Relaxed structures: Ibam Ti6Ge5(010) on C2/m As2Te3(100)

2 cells of Ti6Ge5(010) on 2 of As2Te3(100), with [100] along [010]; the film is strained by +1.6% and −3.7% in the plane and +0.4% along its normal. The learned potential PET-MAD placed the film on the substrate, for up to three pairs of terminations. DFT then relaxed up to 6 Å on each side of the interface, with the rest of the substrate held and the rest of the film rigid, and the same atoms of each slab alone.

The interface (32 As, 40 Ge, 48 Te and 48 Ti atoms), relaxed in r2SCAN+rVV10:
168
Lattice="8.0433 0 0 0 10.0225 0 0 0 60.48" pbc="T T F"
Te 2.009 5.13 7.567
Te 6.031 5.13 7.567
As -0.001 6.503 8.767
As 4.021 6.503 8.767
Te 4.013 1.828 8.981
Te 8.034 1.828 8.981
As 2.002 3.485 10.107
As 6.023 3.485 10.107
Te 2.004 8.779 10.414
Te 6.026 8.779 10.414
Te 4.019 5.363 11.131
Te 8.041 5.363 11.131
As 4.012 0.605 11.442
As 8.034 0.605 11.442
Te 2.004 2.265 12.562
Te 6.026 2.265 12.562
As 2.011 7.554 12.737
As 6.032 7.554 12.737
Te 0 8.959 13.944
Te 4.022 8.959 13.944
Te 0 4.615 14.936
Te 4.022 4.615 14.936
As 2.011 6.02 16.143
As 6.032 6.02 16.143
Te 2.011 1.298 16.319
Te 6.032 1.298 16.319
As 0 2.949 17.428
As 4.022 2.949 17.428
Te 0 8.182 17.698
Te 4.022 8.182 17.698
Te 2.011 4.8 18.485
Te 6.032 4.8 18.485
As 2.011 0.011 18.755
As 6.032 0.011 18.755
Te 0 1.662 19.864
Te 4.022 1.662 19.864
As 0 6.962 20.04
As 4.022 6.962 20.04
Te 2.011 8.367 21.247
Te 6.032 8.367 21.247
Te 2.011 4.023 22.239
Te 6.032 4.023 22.239
As 0 5.428 23.446
As 4.022 5.428 23.446
Te 0 0.706 23.622
Te 4.022 0.706 23.622
As 2.011 2.357 24.731
As 6.032 2.357 24.731
Te 2.011 7.59 25.001
Te 6.032 7.59 25.001
Te 0 4.208 25.788
Te 4.022 4.208 25.788
As 0 9.442 26.058
As 4.022 9.442 26.058
Te 2.011 1.07 27.167
Te 6.032 1.07 27.167
As 2.011 6.37 27.343
As 6.032 6.37 27.343
Te 0 7.775 28.55
Te 4.022 7.775 28.55
Te 0 3.431 29.541
Te 4.022 3.431 29.541
As 2.017 4.89 30.404
Te 6.097 0.21 30.649
Te 2.046 0.055 31.18
As 6.2 5.343 31.449
As 0.132 1.847 31.67
As 4.005 1.987 31.77
Te 4.313 7.087 32.36
Te 0.041 6.913 32.628
Te 2.006 3.846 32.817
As 6.223 8.766 32.912
Te 6.005 3.579 33.335
Te 4.235 0.954 34.9
As 1.667 1.522 35.319
Te 2.847 8.142 35.354
As 3.08 4.937 35.754
Te 6.935 7.895 36.586
Te 7.147 2.125 36.767
As 7.062 5.003 36.83
Ti 1.21 3.767 37.386
Ti 4.872 6.199 37.405
Ti 1.19 8.777 37.533
Ti 4.866 1.195 37.576
Ge 3.943 3.64 37.592
Ge 2.107 6.282 37.59
Ge 3.946 8.769 37.636
Ge 2.054 1.227 37.657
Ti 6.074 3.718 39.019
Ti 7.984 6.283 38.979
Ti 6.075 8.817 39.08
Ti 7.987 1.199 39.204
Ti 2.993 2.492 39.69
Ti 3.037 4.984 39.713
Ti 3.045 7.487 39.696
Ti 3.002 10.001 39.716
Ge 0.628 3.759 39.992
Ge 5.415 6.244 40
Ge 0.631 8.727 40.045
Ge 5.385 1.241 40.087
Ge 1.462 1.237 41.429
Ge 4.624 3.724 41.386
Ge 1.425 6.252 41.375
Ge 4.609 8.749 41.405
Ti 7.063 2.487 41.686
Ti 7.052 4.996 41.664
Ti 7.032 7.492 41.678
Ti 7.05 10.001 41.701
Ti 2.109 3.749 42.529
Ti 3.942 6.243 42.534
Ti 2.114 8.743 42.541
Ti 3.945 1.23 42.556
Ge 6.272 1.228 43.802
Ge 7.829 3.742 43.803
Ge 6.272 6.239 43.802
Ge 7.829 8.753 43.803
Ti 0.962 1.229 43.874
Ti 5.1 3.734 43.871
Ti 0.962 6.241 43.874
Ti 5.1 8.745 43.871
Ge 3.03 2.485 44.937
Ge 3.03 4.99 44.925
Ge 3.03 7.496 44.937
Ge 3.03 10.002 44.925
Ti 5.099 1.23 45.992
Ti 0.963 3.734 45.991
Ti 5.099 6.241 45.992
Ti 0.963 8.746 45.991
Ge 7.826 1.235 46.061
Ge 6.273 3.734 46.06
Ge 7.826 6.246 46.061
Ge 6.273 8.745 46.06
Ti 2.132 1.208 47.315
Ti 3.927 3.758 47.318
Ti 2.132 6.22 47.315
Ti 3.927 8.77 47.318
Ti 7.049 2.483 48.17
Ti 7.05 4.989 48.172
Ti 7.049 7.495 48.17
Ti 7.05 10 48.172
Ge 4.613 1.24 48.456
Ge 1.443 3.73 48.455
Ge 4.613 6.252 48.456
Ge 1.443 8.741 48.455
Ge 0.635 1.23 49.83
Ge 5.422 3.737 49.834
Ge 0.635 6.241 49.83
Ge 5.422 8.748 49.834
Ti 3.027 2.483 50.18
Ti 3.03 4.99 50.171
Ti 3.027 7.495 50.18
Ti 3.03 10.001 50.171
Ti 6.055 1.231 50.782
Ti 0.013 3.734 50.785
Ti 6.055 6.242 50.782
Ti 0.013 8.745 50.785
Ge 3.946 1.229 52.317
Ge 2.119 3.745 52.321
Ge 3.946 6.24 52.317
Ge 2.119 8.756 52.321
Ti 1.188 1.234 52.365
Ti 4.865 3.737 52.371
Ti 1.188 6.245 52.365
Ti 4.865 8.748 52.371
Ge 7.05 2.486 53
Ge 7.046 4.991 52.996
Ge 7.05 7.497 53
Ge 7.046 10.002 52.996

The strained slab of Ibam Ti6Ge5(010) alone (40 Ge and 48 Ti atoms), relaxed in r2SCAN+rVV10:
88
Lattice="8.0433 0 0 0 10.0225 0 0 0 28.8" pbc="T T F"
Ge 1.888 1.209 6.638
Ge 4.287 3.714 6.639
Ge 1.887 6.22 6.638
Ge 4.287 8.726 6.639
Ti 4.469 1.209 6.731
Ti 1.708 3.715 6.731
Ti 4.468 6.22 6.731
Ti 1.708 8.726 6.731
Ti 0.017 1.208 8.36
Ti 6.162 3.714 8.359
Ti 0.016 6.22 8.36
Ti 6.162 8.725 8.359
Ti 3.089 2.462 8.836
Ti 3.089 4.967 8.835
Ti 3.089 7.473 8.836
Ti 3.089 9.979 8.835
Ge 5.513 1.209 9.106
Ge 0.666 3.714 9.107
Ge 5.513 6.22 9.106
Ge 0.666 8.725 9.107
Ge 1.539 1.208 10.596
Ge 4.64 3.714 10.594
Ge 1.539 6.22 10.596
Ge 4.64 8.726 10.594
Ti 7.111 2.461 10.855
Ti 7.111 4.967 10.854
Ti 7.111 7.472 10.855
Ti 7.111 9.978 10.854
Ti 4.011 1.209 11.728
Ti 2.168 3.713 11.729
Ti 4.011 6.22 11.728
Ti 2.168 8.724 11.729
Ge 6.332 1.205 12.982
Ge 7.889 3.719 12.982
Ge 6.332 6.216 12.982
Ge 7.889 8.73 12.982
Ti 1.022 1.207 13.053
Ti 5.16 3.711 13.05
Ti 1.022 6.218 13.053
Ti 5.16 8.722 13.05
Ge 3.09 2.462 14.117
Ge 3.091 4.968 14.105
Ge 3.09 7.473 14.117
Ge 3.091 9.979 14.105
Ti 5.159 1.207 15.172
Ge 7.886 1.212 15.241
Ti 1.023 3.712 15.17
Ge 6.334 3.711 15.24
Ti 5.159 6.218 15.172
Ge 7.886 6.223 15.241
Ti 1.023 8.723 15.17
Ge 6.334 8.722 15.24
Ti 2.193 1.186 16.494
Ti 3.987 3.736 16.497
Ti 2.193 6.197 16.494
Ti 3.987 8.747 16.497
Ti 7.11 2.461 17.349
Ti 7.11 7.472 17.349
Ti 7.111 4.966 17.351
Ti 7.111 9.977 17.351
Ge 4.674 1.218 17.635
Ge 1.504 3.707 17.634
Ge 4.674 6.229 17.635
Ge 1.504 8.719 17.634
Ge 0.696 1.207 19.01
Ge 5.483 3.714 19.013
Ge 0.696 6.219 19.01
Ge 5.483 8.725 19.013
Ti 3.088 2.461 19.359
Ti 3.09 4.968 19.35
Ti 3.088 7.472 19.359
Ti 3.09 9.979 19.35
Ti 6.115 1.208 19.961
Ti 0.073 3.711 19.964
Ti 6.115 6.22 19.961
Ti 0.073 8.723 19.964
Ti 1.248 1.211 21.545
Ge 4.007 1.207 21.496
Ge 2.179 3.722 21.5
Ti 1.248 6.222 21.545
Ge 4.007 6.218 21.496
Ge 2.179 8.734 21.5
Ti 4.926 3.714 21.551
Ti 4.926 8.725 21.551
Ge 7.11 2.463 22.18
Ge 7.107 4.968 22.175
Ge 7.11 7.474 22.18
Ge 7.107 9.979 22.175
